Relaxed structures from a DFT study of GaEt3 adsorbed on bare NiSi(010), in the setting Pnma, whose b is the shortest axis

They can include metastable forms and reference structures, such as a clean host or a free molecule. Learned potentials proposed many of the starting structures, and made any amorphous part.

A slab (C6GaH15Ni40Si40), relaxed in rev-vdW-DF2 with the first 32 atoms held:
102
Lattice="10.2708 0 0 0 11.1947 0 0 0 28.252" pbc="T T F"
Si 4.219 0.472 5.045
Si 9.354 0.472 5.045
Si 1.651 2.326 5.045
Si 6.787 2.326 5.045
Ni 5.093 3.853 5.045
Ni 10.229 3.853 5.045
Ni 2.526 4.543 5.045
Ni 7.661 4.543 5.045
Si 4.219 6.07 5.045
Si 9.354 6.07 5.045
Si 1.651 7.924 5.045
Si 6.787 7.924 5.045
Ni 5.093 9.451 5.045
Ni 10.229 9.451 5.045
Ni 2.526 10.139 5.045
Ni 7.661 10.139 5.045
Ni 2.609 1.055 6.734
Ni 7.745 1.055 6.734
Ni 0.041 1.744 6.734
Ni 5.177 1.744 6.734
Si 3.484 3.271 6.734
Si 8.62 3.271 6.734
Si 0.916 5.125 6.734
Si 6.052 5.125 6.734
Ni 2.609 6.652 6.734
Ni 7.745 6.652 6.734
Ni 0.041 7.341 6.734
Ni 5.177 7.341 6.734
Si 3.484 8.869 6.734
Si 8.62 8.869 6.734
Si 0.916 10.723 6.734
Si 6.052 10.723 6.734
Si 4.209 5.915 8.266
Si 9.344 5.924 8.282
Si 1.633 8.078 8.278
Si 6.765 8.083 8.281
Ni 5.073 3.766 8.441
Ni 10.201 3.769 8.439
Ni 7.632 4.447 8.427
Ni 2.491 4.454 8.403
Ni 2.502 10.226 8.439
Ni 7.647 10.23 8.431
Si 4.185 0.579 8.476
Si 9.343 0.568 8.492
Si 1.619 2.244 8.466
Si 6.758 2.23 8.486
Ni 5.045 9.565 8.48
Ni 10.205 9.557 8.462
Ni 2.597 6.664 9.716
Ni 7.74 6.682 9.744
Ni 5.146 7.319 9.723
Ni 0.038 7.307 9.759
Si 0.911 5.173 10.003
Si 6.039 5.201 9.989
Si 8.597 8.796 10.008
Si 3.38 8.795 10.075
Si 3.504 3.38 10.243
Ni 7.713 1.114 10.302
Ni 2.563 1.159 10.281
Ni 0.022 1.693 10.313
Ni 5.122 1.696 10.313
Si 8.664 3.347 10.257
Si 1.093 10.586 10.325
Si 6.141 10.649 10.261
Si 4.084 11.142 11.534
Ni 7.62 4.955 11.627
Ni 5.073 9.004 11.591
Ni 10.21 9.035 11.607
Si 9.328 0.04 11.652
Si 6.743 2.743 11.739
Ni 5.037 4.184 11.684
Ni 10.167 4.203 11.713
Ni 2.495 4.999 11.657
Si 4.363 6.406 11.688
Si 9.437 6.419 11.723
Si 1.704 7.45 11.695
Si 6.894 7.545 11.726
Ni 7.611 9.783 11.746
Si 1.615 2.771 11.771
Ni 2.487 9.64 12.088
H 1.352 0.039 13.477
H 7.081 10.632 13.634
Ga 4.16 9.572 13.928
C 1.86 10.37 13.948
H 4.958 0.898 14.039
H 0.031 9.171 14.04
H 5.908 6.954 14.521
H 3.36 7.227 14.614
C 6.702 10.94 14.638
C 5.196 11.178 14.613
C 0.868 9.477 14.692
H 2.518 10.87 14.691
H 7.275 0.649 14.908
C 4.04 7.946 15.096
H 1.33 8.552 15.064
H 6.986 10.134 15.331
C 5.384 7.3 15.428
H 4.819 0.16 15.636
H 0.427 10.004 15.558
H 6.059 7.995 15.95
H 3.543 8.3 16.017
H 5.254 6.419 16.079

A slab (C6GaH15Ni40Si40), relaxed in vdW-DF2 with the first 32 atoms held:
102
Lattice="10.5823 0 0 0 11.5342 0 0 0 29.1088" pbc="T T F"
Si 4.347 0.486 5.198
Si 9.638 0.486 5.198
Si 1.701 2.396 5.198
Si 6.992 2.396 5.198
Ni 5.248 3.97 5.198
Ni 10.54 3.97 5.198
Ni 2.602 4.68 5.198
Ni 7.894 4.68 5.198
Si 4.347 6.254 5.198
Si 9.638 6.254 5.198
Si 1.701 8.164 5.198
Si 6.992 8.164 5.198
Ni 5.248 9.738 5.198
Ni 10.54 9.738 5.198
Ni 2.602 10.447 5.198
Ni 7.894 10.447 5.198
Ni 2.688 1.087 6.938
Ni 7.98 1.087 6.938
Ni 0.043 1.796 6.938
Ni 5.334 1.796 6.938
Si 3.59 3.37 6.938
Si 8.881 3.37 6.938
Si 0.944 5.28 6.938
Si 6.236 5.28 6.938
Ni 2.688 6.854 6.938
Ni 7.98 6.854 6.938
Ni 0.043 7.564 6.938
Ni 5.334 7.564 6.938
Si 3.59 9.138 6.938
Si 8.881 9.138 6.938
Si 0.944 11.048 6.938
Si 6.236 11.048 6.938
Si 4.298 0.474 8.638
Si 1.661 2.417 8.635
Si 4.316 6.229 8.634
Si 9.599 6.222 8.629
Si 1.669 8.202 8.632
Si 6.948 8.2 8.633
Si 9.619 0.465 8.651
Si 6.952 2.405 8.65
Ni 5.255 3.997 8.663
Ni 10.536 3.992 8.658
Ni 2.607 4.648 8.654
Ni 7.895 4.641 8.667
Ni 5.238 9.784 8.702
Ni 10.547 9.776 8.681
Ni 2.601 10.421 8.679
Ni 7.9 10.43 8.65
Ni 2.649 6.893 10.322
Ni 7.949 6.911 10.346
Ni 0.003 7.51 10.339
Ni 7.953 1.135 10.391
Ni 2.643 1.158 10.393
Ni 0.029 1.724 10.403
Ni 5.284 1.729 10.404
Si 3.608 3.348 10.398
Si 8.917 3.32 10.41
Si 0.95 5.323 10.37
Si 6.261 5.338 10.377
Ni 5.283 7.523 10.351
Si 8.901 9.095 10.379
Si 6.294 11.074 10.409
Si 3.535 9.117 10.482
Si 1.076 11.029 10.473
Si 4.232 0.226 11.884
Ni 5.234 4.002 11.901
Ni 10.505 4.04 11.93
Ni 2.568 4.697 11.911
Ni 7.879 4.679 11.907
Ni 5.249 9.69 11.924
Ni 10.543 9.712 11.903
Ni 7.884 10.396 11.942
Si 9.619 0.336 12.026
Si 4.342 6.129 12.007
Si 1.653 8.152 12.05
Si 6.978 2.537 12.052
Si 1.668 2.575 12.059
Si 9.616 6.187 12.087
Si 7.014 8.245 12.063
Ni 2.649 10.207 12.545
H 1.387 0.313 13.946
Ga 4.487 9.821 14.391
C 1.923 10.987 14.362
H 7.436 11.112 14.517
H 0.102 9.783 14.593
H 3.549 7.396 14.743
H 5.194 0.765 14.875
H 6.096 7.091 14.892
H 2.679 11.424 15.025
C 0.969 10.098 15.181
C 4.173 8.043 15.363
C 5.429 11.356 15.377
H 1.455 9.19 15.546
C 6.956 11.171 15.501
C 5.486 7.343 15.765
H 7.419 0.476 16.033
H 7.213 10.255 16.041
H 0.589 10.642 16.056
H 5.287 6.407 16.299
H 3.591 8.312 16.252
H 6.095 7.971 16.422
H 4.969 11.393 16.371

A slab (C6GaH15Ni40Si40), relaxed in rev-vdW-DF2 with the first 32 atoms held:
102
Lattice="10.2708 0 0 0 11.1947 0 0 0 28.252" pbc="T T F"
Si 4.219 0.472 5.045
Si 9.354 0.472 5.045
Si 1.651 2.326 5.045
Si 6.787 2.326 5.045
Ni 5.093 3.853 5.045
Ni 10.229 3.853 5.045
Ni 2.526 4.543 5.045
Ni 7.661 4.543 5.045
Si 4.219 6.07 5.045
Si 9.354 6.07 5.045
Si 1.651 7.924 5.045
Si 6.787 7.924 5.045
Ni 5.093 9.451 5.045
Ni 10.229 9.451 5.045
Ni 2.526 10.139 5.045
Ni 7.661 10.139 5.045
Ni 2.609 1.055 6.734
Ni 7.745 1.055 6.734
Ni 0.041 1.744 6.734
Ni 5.177 1.744 6.734
Si 3.484 3.271 6.734
Si 8.62 3.271 6.734
Si 0.916 5.125 6.734
Si 6.052 5.125 6.734
Ni 2.609 6.652 6.734
Ni 7.745 6.652 6.734
Ni 0.041 7.341 6.734
Ni 5.177 7.341 6.734
Si 3.484 8.869 6.734
Si 8.62 8.869 6.734
Si 0.916 10.723 6.734
Si 6.052 10.723 6.734
Si 4.219 5.895 8.262
Si 9.342 5.931 8.284
Si 1.621 8.099 8.258
Si 6.774 8.077 8.277
Ni 10.199 3.766 8.445
Ni 2.493 4.425 8.437
Ni 7.628 4.444 8.421
Ni 5.055 9.551 8.426
Ni 2.499 10.236 8.436
Ni 7.644 10.234 8.44
Si 4.194 0.572 8.484
Si 9.333 0.593 8.518
Si 1.611 2.23 8.477
Si 6.757 2.219 8.506
Ni 5.066 3.751 8.46
Ni 10.195 9.574 8.465
Ni 2.612 6.674 9.651
Ni 5.163 7.315 9.721
Ni 7.743 6.678 9.751
Ni 0.043 7.331 9.777
Si 0.905 5.2 9.969
Si 6.04 5.196 9.988
Si 3.449 8.799 10.002
Si 8.591 8.798 9.988
Si 8.661 3.319 10.245
Ni 2.572 1.099 10.262
Ni 7.708 1.09 10.326
Ni 5.106 1.683 10.334
Si 3.449 3.322 10.289
Si 0.922 10.706 10.281
Si 6.082 10.653 10.253
Ni 0.035 1.707 10.364
Ni 7.637 4.929 11.605
Ni 2.475 5.036 11.6
Si 1.733 7.473 11.606
Ni 5.063 9.019 11.614
Ni 10.196 9.085 11.623
Si 6.732 2.724 11.718
Ni 5.023 4.175 11.66
Ni 10.177 4.205 11.661
Si 4.353 6.42 11.694
Si 9.448 6.416 11.745
Si 6.883 7.545 11.729
Ni 7.595 9.783 11.678
Si 4.126 11.188 11.713
Ni 2.434 9.754 11.787
Si 9.252 0.171 11.892
Si 1.624 2.721 11.884
C 9.217 0.798 13.71
H 1.946 1.097 13.737
H 9.108 1.897 13.671
H 4.229 2.139 13.697
C 2.043 2.196 13.681
Ga 1.115 9.356 13.679
H 7.089 0.427 14.058
H 3.548 3.719 14.135
H 10.178 0.604 14.213
C 3.4 2.63 14.233
H 1.232 2.629 14.294
C 8.065 0.163 14.497
H 8.133 10.256 14.502
H 9.088 7.854 15.145
H 0.234 6.797 15.227
H 3.496 2.371 15.301
H 8.06 0.503 15.546
C 0.689 8.914 15.575
C 10.041 7.692 15.67
H 0.227 9.81 16.02
H 1.649 8.748 16.088
H 9.806 7.457 16.721

A slab (C6GaH15Ni40Si40), relaxed in vdW-DF2 with the first 32 atoms held:
102
Lattice="10.5823 0 0 0 11.5342 0 0 0 29.1088" pbc="T T F"
Si 4.347 0.486 5.198
Si 9.638 0.486 5.198
Si 1.701 2.396 5.198
Si 6.992 2.396 5.198
Ni 5.248 3.97 5.198
Ni 10.54 3.97 5.198
Ni 2.602 4.68 5.198
Ni 7.894 4.68 5.198
Si 4.347 6.254 5.198
Si 9.638 6.254 5.198
Si 1.701 8.164 5.198
Si 6.992 8.164 5.198
Ni 5.248 9.738 5.198
Ni 10.54 9.738 5.198
Ni 2.602 10.447 5.198
Ni 7.894 10.447 5.198
Ni 2.688 1.087 6.938
Ni 7.98 1.087 6.938
Ni 0.043 1.796 6.938
Ni 5.334 1.796 6.938
Si 3.59 3.37 6.938
Si 8.881 3.37 6.938
Si 0.944 5.28 6.938
Si 6.236 5.28 6.938
Ni 2.688 6.854 6.938
Ni 7.98 6.854 6.938
Ni 0.043 7.564 6.938
Ni 5.334 7.564 6.938
Si 3.59 9.138 6.938
Si 8.881 9.138 6.938
Si 0.944 11.048 6.938
Si 6.236 11.048 6.938
Si 4.308 0.485 8.649
Si 4.325 6.192 8.611
Si 9.599 6.222 8.62
Si 1.662 8.232 8.594
Si 6.958 8.216 8.614
Si 9.619 0.522 8.718
Si 1.647 2.386 8.669
Si 6.969 2.381 8.685
Ni 5.258 3.972 8.659
Ni 10.536 3.98 8.667
Ni 2.603 4.618 8.688
Ni 7.9 4.625 8.661
Ni 5.244 9.784 8.65
Ni 10.539 9.809 8.698
Ni 2.603 10.446 8.658
Ni 7.906 10.45 8.665
Ni 2.67 6.898 10.235
Si 6.249 5.345 10.335
Si 0.925 5.38 10.309
Ni 7.952 6.899 10.295
Ni 5.304 7.517 10.295
Ni 0.01 7.558 10.324
Si 8.873 9.076 10.344
Ni 2.663 1.143 10.428
Ni 5.287 1.734 10.417
Si 3.581 3.301 10.447
Si 8.921 3.296 10.417
Si 3.58 9.07 10.363
Si 0.993 11.098 10.419
Si 6.264 11.081 10.398
Ni 7.964 1.128 10.493
Ni 0.042 1.704 10.617
Ni 2.557 4.782 11.794
Ni 5.217 4.059 11.876
Ni 10.508 4.098 11.861
Ni 7.875 4.706 11.86
Ni 5.245 9.671 11.872
Ni 10.51 9.748 11.9
Ni 7.837 10.313 11.889
Si 4.321 0.241 11.999
Si 6.929 2.574 12.038
Si 4.343 6.211 12.028
Si 1.673 8.079 12.022
Ni 2.569 10.339 11.996
Si 9.615 6.216 12.079
Si 6.985 8.158 12.098
Si 1.688 2.628 12.197
Si 9.478 0.362 12.274
Ga 1.331 9.772 13.984
C 9.4 0.991 14.115
C 2.026 2.146 14.051
H 9.282 2.079 14.11
H 1.944 1.06 14.159
H 4.219 2.183 14.225
H 7.282 0.59 14.555
H 10.359 0.786 14.593
H 1.183 2.589 14.593
H 3.448 3.719 14.615
C 3.342 2.634 14.696
C 8.27 0.335 14.947
H 8.351 10.778 14.947
H 9.486 8.669 15.677
H 3.365 2.37 15.758
H 0.163 7.441 15.775
H 8.314 0.674 15.986
C 0.92 9.492 15.961
C 10.426 8.408 16.171
H 1.866 9.226 16.44
H 0.603 10.461 16.354
H 10.213 8.276 17.237
